Relaxed structures: Fm-3m Ag(110) on P-3m1 SrZn2P2(0001)

5 cells of Ag(110) on 4 of SrZn2P2(0001), with [001] along [11-20]; the film is strained by −0.4% and −2.4% in the plane and +1.3% along its normal. The learned potential PET-MAD placed the film on the substrate, for up to three pairs of terminations. DFT then relaxed up to 6 Å on each side of the interface, with the rest of the substrate held and the rest of the film rigid, and the same atoms of each slab alone.

The interface (Ag40P32Sr16Zn32), relaxed in r2SCAN+rVV10:
120
Lattice="4.0681 0 0 0 14.0922 0 0 0 51.84" pbc="T T F"
Zn 2.032 1.176 6.811
Zn 4.066 4.699 6.811
Zn 2.032 8.222 6.811
Zn 4.066 11.745 6.811
P 4.065 2.349 7.158
P 2.031 5.872 7.158
P 4.065 9.395 7.158
P 2.031 12.918 7.158
Sr 4.066 0.001 9.224
Sr 2.032 3.524 9.224
Sr 4.066 7.047 9.224
Sr 2.032 10.57 9.224
P 2.033 1.174 11.16
P 4.067 4.697 11.16
P 2.033 8.22 11.16
P 4.067 11.743 11.16
Zn 0 2.349 11.823
Zn 2.034 5.872 11.823
Zn 0 9.395 11.823
Zn 2.034 12.918 11.823
Zn 2.034 1.174 13.666
Zn 0 4.697 13.666
Zn 2.034 8.22 13.666
Zn 0 11.743 13.666
P 0 2.349 14.333
P 2.034 5.872 14.333
P 0 9.395 14.333
P 2.034 12.918 14.333
Sr 0 0 16.284
Sr 2.034 3.523 16.284
Sr 0 7.046 16.284
Sr 2.034 10.569 16.284
P 2.034 1.174 18.235
P 0 4.697 18.235
P 2.034 8.22 18.235
P 0 11.743 18.235
Zn 0 2.349 18.902
Zn 2.034 5.872 18.902
Zn 0 9.395 18.902
Zn 2.034 12.918 18.902
Zn 2.034 1.174 20.745
Zn 0 4.697 20.745
Zn 2.034 8.22 20.745
Zn 0 11.743 20.745
P 0 2.349 21.412
P 2.034 5.872 21.412
P 0 9.395 21.412
P 2.034 12.918 21.412
Sr 0 0 23.363
Sr 2.034 3.523 23.363
Sr 0 7.046 23.363
Sr 2.034 10.569 23.363
P 2.034 1.174 25.315
P 0 4.697 25.315
P 2.034 8.22 25.315
P 0 11.743 25.315
Zn 0 2.349 25.982
Zn 2.034 5.872 25.982
Zn 0 9.395 25.982
Zn 2.034 12.918 25.982
Zn 2.034 1.174 27.824
Zn 0 4.697 27.824
Zn 2.034 8.22 27.824
Zn 0 11.743 27.824
P 0 2.343 28.481
P 2.039 5.869 28.47
P 4.062 9.4 28.49
P 2.034 12.916 28.498
Sr 2.035 3.528 30.411
Sr 0.021 7.038 30.407
Sr 4.066 0.007 30.451
Sr 2.011 10.569 30.458
P 4.009 4.718 32.359
P 2.125 8.187 32.387
P 2.121 1.202 32.463
P 3.928 11.726 32.556
Zn 0.176 2.446 32.942
Zn 1.893 5.865 33.037
Zn 0.149 9.311 32.969
Zn 1.816 12.969 32.964
Ag 3.199 4.439 34.849
Ag 3.136 7.38 34.828
Ag 3.021 1.569 34.979
Ag 3.285 12.897 35.032
Ag 3.101 10.172 35.066
Ag 1.151 5.897 36.226
Ag 1.069 3.053 36.316
Ag 1.07 8.708 36.341
Ag 1.117 0.22 36.425
Ag 1.15 11.521 36.465
Ag 3.147 1.67 37.837
Ag 3.128 4.477 37.768
Ag 3.153 7.269 37.773
Ag 3.141 10.086 37.887
Ag 3.154 12.932 37.886
Ag 1.101 5.874 39.245
Ag 1.115 0.257 39.316
Ag 1.112 3.075 39.275
Ag 1.12 8.672 39.285
Ag 1.107 11.51 39.329
Ag 3.145 1.65 40.755
Ag 3.145 4.469 40.755
Ag 3.145 7.287 40.755
Ag 3.145 10.106 40.755
Ag 3.145 12.924 40.755
Ag 1.109 0.242 42.2
Ag 1.109 3.06 42.2
Ag 1.109 5.879 42.2
Ag 1.109 8.697 42.2
Ag 1.109 11.516 42.2
Ag 3.141 1.647 43.706
Ag 3.141 4.465 43.706
Ag 3.141 7.284 43.706
Ag 3.141 10.102 43.706
Ag 3.141 12.92 43.706
Ag 1.105 0.237 45.058
Ag 1.105 3.055 45.058
Ag 1.105 5.874 45.058
Ag 1.105 8.692 45.058
Ag 1.105 11.511 45.058

The strained slab of Fm-3m Ag(110) alone (Ag40), relaxed in r2SCAN+rVV10:
40
Lattice="4.0681 0 0 0 14.0922 0 0 0 24" pbc="T T F"
Ag 3.145 1.651 6.933
Ag 3.145 4.469 6.933
Ag 3.145 7.288 6.932
Ag 3.145 10.106 6.932
Ag 3.145 12.925 6.932
Ag 1.111 0.241 8.295
Ag 1.111 3.06 8.295
Ag 1.111 5.878 8.294
Ag 1.111 8.697 8.294
Ag 1.111 11.515 8.293
Ag 3.146 1.65 9.809
Ag 3.145 4.469 9.808
Ag 3.146 7.287 9.808
Ag 3.145 10.105 9.808
Ag 3.146 12.923 9.808
Ag 1.112 0.24 11.247
Ag 1.112 3.059 11.247
Ag 1.112 5.877 11.247
Ag 1.112 8.696 11.247
Ag 1.112 11.514 11.247
Ag 3.146 1.65 12.736
Ag 3.146 4.468 12.736
Ag 3.146 7.286 12.736
Ag 3.146 10.105 12.736
Ag 3.146 12.923 12.736
Ag 1.11 0.241 14.182
Ag 1.11 3.06 14.182
Ag 1.11 5.878 14.182
Ag 1.11 8.696 14.182
Ag 1.11 11.515 14.182
Ag 3.142 1.646 15.687
Ag 3.142 4.464 15.687
Ag 3.142 7.283 15.687
Ag 3.142 10.101 15.687
Ag 3.142 12.92 15.687
Ag 1.106 0.236 17.039
Ag 1.106 3.055 17.039
Ag 1.106 5.873 17.039
Ag 1.106 8.692 17.039
Ag 1.106 11.51 17.039
